Relaxed crystal structures

Co3RhN (Pm-3m), relaxed in PBE:
{"group": "Pm-3m", "cell": {"a": 3.786}, "sites": [["Co", "3c", 0, 0.5, 0.5], ["Rh", "1a", 0, 0, 0], ["N", "1b", 0.5, 0.5, 0.5]]}

Co3CuN (Pm-3m), relaxed in PBE:
{"group": "Pm-3m", "cell": {"a": 3.737}, "sites": [["Co", "3c", 0, 0.5, 0.5], ["Cu", "1a", 0, 0, 0], ["N", "1b", 0.5, 0.5, 0.5]]}

Co3AuN (Pm-3m), relaxed in PBE:
{"group": "Pm-3m", "cell": {"a": 3.834}, "sites": [["Co", "3c", 0, 0.5, 0.5], ["Au", "1a", 0, 0, 0], ["N", "1b", 0.5, 0.5, 0.5]]}

Fe3CoN (Pm-3m), relaxed in PBE:
{"group": "Pm-3m", "cell": {"a": 3.767}, "sites": [["Fe", "3c", 0, 0.5, 0.5], ["Co", "1a", 0, 0, 0], ["N", "1b", 0.5, 0.5, 0.5]]}
